Relaxed structures: Mg2Au9

Films of Mg2Au9 with (001) faces were cut to different thicknesses. Each has the bulk's composition, and bare surfaces. Indices refer to the conventional cell of the ordered crystal (C2/m). On the cubic axes of the simpler crystal in which Mg and Au aren't told apart, (001) is of the type {320}. The in-plane lattice was held at the bulk's, and all atoms relaxed.

Mg2Au9 (C2/m), relaxed in PBEsol:
{"group": "C2/m", "cell": {"a": 14.747, "b": 4.065, "c": 6.462, "beta": 105.79}, "sites": [["Au", "2a", 0, 0, 0], ["Au", "4i", 0.0465, 0.5, 0.7366], ["Au", "4i", 0.0888, 0, 0.4488], ["Au", "4i", 0.1825, 0, 0.9072], ["Au", "4i", 0.2293, 0.5, 0.6354], ["Mg", "4i", 0.1377, 0.5, 0.1845]]}

The (001) surface of Mg2Au9 (C2/m), 6.2 Å film, relaxed in r2SCAN:
11
Lattice="4.0953 0 0 -2.0476 7.4325 0 0 0 18.5812" pbc="T T F"
Au 2.048 5.04 6.619
Au 2.048 2.329 7.036
Au 0 6.88 7.664
Mg 0 3.931 8.049
Au 0 1.144 8.6
Au 2.048 5.66 9.291
Au 2.048 2.744 9.981
Mg 0 7.39 10.532
Au 0 4.44 10.917
Au 0 1.559 11.545
Au 2.048 6.281 11.962

The (001) surface of Mg2Au9 (C2/m), 6.2 Å film, relaxed in PBEsol:
11
Lattice="4.0646 0 0 -2.0323 7.3738 0 0 0 18.5812" pbc="T T F"
Au 2.032 4.999 6.645
Au 2.032 2.291 7.078
Au 0 6.815 7.637
Mg 0 3.89 8.091
Au 0 1.101 8.615
Au 2.032 5.616 9.291
Au 2.032 2.756 9.966
Mg 0 7.341 10.491
Au 0 4.416 10.945
Au 0 1.567 11.503
Au 2.032 6.232 11.936

The (001) surface of Mg2Au9 (C2/m), 12.4 Å film, relaxed in r2SCAN:
22
Lattice="4.0953 0 0 -2.0476 7.4325 0 0 0 24.7993" pbc="T T F"
Au 2.048 5.039 6.628
Au 2.048 2.296 7.017
Au 0 6.876 7.554
Mg 0 3.908 8.037
Au 0 1.106 8.643
Au 2.048 5.737 9.293
Au 2.048 2.768 9.881
Mg 0 7.39 10.401
Au 0 4.503 10.866
Au 0 1.602 11.556
Au 2.048 6.183 12.063
Au 2.048 3.365 12.736
Au 2.048 0.514 13.243
Au 0 5.046 13.933
Mg 0 2.158 14.398
Au 2.048 6.78 14.918
Au 2.048 3.812 15.506
Au 2.048 1.01 16.157
Mg 0 5.64 16.762
Au 0 2.672 17.245
Au 2.048 7.252 17.783
Au 2.048 4.51 18.171

The (001) surface of Mg2Au9 (C2/m), 12.4 Å film, relaxed in PBEsol:
22
Lattice="4.0646 0 0 -2.0323 7.3738 0 0 0 24.7993" pbc="T T F"
Au 2.032 5.021 6.669
Au 2.032 2.284 7.07
Au 0 6.825 7.589
Mg 0 3.892 8.086
Au 0 1.093 8.667
Au 2.032 5.683 9.324
Au 2.032 2.756 9.894
Mg 0 7.334 10.418
Au 0 4.464 10.906
Au 0 1.596 11.557
Au 2.032 6.137 12.076
Au 2.032 3.336 12.723
Au 2.032 0.503 13.242
Au 0 5.009 13.894
Mg 0 2.139 14.381
Au 2.032 6.717 14.905
Au 2.032 3.79 15.476
Au 2.032 1.007 16.132
Mg 0 5.582 16.713
Au 0 2.648 17.21
Au 2.032 7.189 17.729
Au 2.032 4.452 18.13

The (001) surface of Mg2Au9 (C2/m), 18.7 Å film, relaxed in r2SCAN:
33
Lattice="4.0953 0 0 -2.0476 7.4325 0 0 0 31.0174" pbc="T T F"
Au 2.048 5.051 6.597
Au 2.048 2.299 6.964
Au 0 6.883 7.514
Mg 0 3.905 7.991
Au 0 1.108 8.601
Au 2.048 5.743 9.266
Au 2.048 2.764 9.838
Mg 0 7.39 10.38
Au 0 4.495 10.804
Au 0 1.607 11.523
Au 2.048 6.182 12.052
Au 2.048 3.356 12.71
Au 2.048 0.513 13.21
Au 0 5.032 13.844
Mg 0 2.158 14.364
Au 2.048 6.762 14.945
Au 2.048 3.888 15.509
Au 2.048 1.014 16.072
Mg 0 5.619 16.654
Au 0 2.744 17.173
Au 2.048 7.264 17.808
Au 2.048 4.421 18.308
Au 2.048 1.594 18.965
Au 0 6.169 19.494
Au 0 3.281 20.213
Mg 0 0.387 20.637
Au 2.048 5.013 21.18
Au 2.048 2.033 21.752
Au 0 6.669 22.417
Mg 0 3.871 23.027
Au 0 0.894 23.503
Au 2.048 5.478 24.054
Au 2.048 2.725 24.42

The (001) surface of Mg2Au9 (C2/m), 18.7 Å film, relaxed in PBEsol:
33
Lattice="4.0646 0 0 -2.0323 7.3738 0 0 0 31.0174" pbc="T T F"
Au 2.032 5.039 6.664
Au 2.032 2.292 7.048
Au 0 6.838 7.577
Mg 0 3.896 8.069
Au 0 1.103 8.655
Au 2.032 5.696 9.32
Au 2.032 2.763 9.884
Mg 0 7.344 10.418
Au 0 4.47 10.876
Au 0 1.61 11.551
Au 2.032 6.144 12.09
Au 2.032 3.341 12.724
Au 2.032 0.513 13.23
Au 0 5.006 13.852
Mg 0 2.149 14.371
Au 2.032 6.712 14.939
Au 2.032 3.857 15.509
Au 2.032 1.003 16.078
Mg 0 5.566 16.646
Au 0 2.709 17.166
Au 2.032 7.202 17.787
Au 2.032 4.374 18.294
Au 2.032 1.571 18.927
Au 0 6.105 19.466
Au 0 3.245 20.141
Mg 0 0.371 20.599
Au 2.032 4.951 21.134
Au 2.032 2.019 21.697
Au 0 6.612 22.362
Mg 0 3.819 22.949
Au 0 0.877 23.44
Au 2.032 5.423 23.969
Au 2.032 2.676 24.354
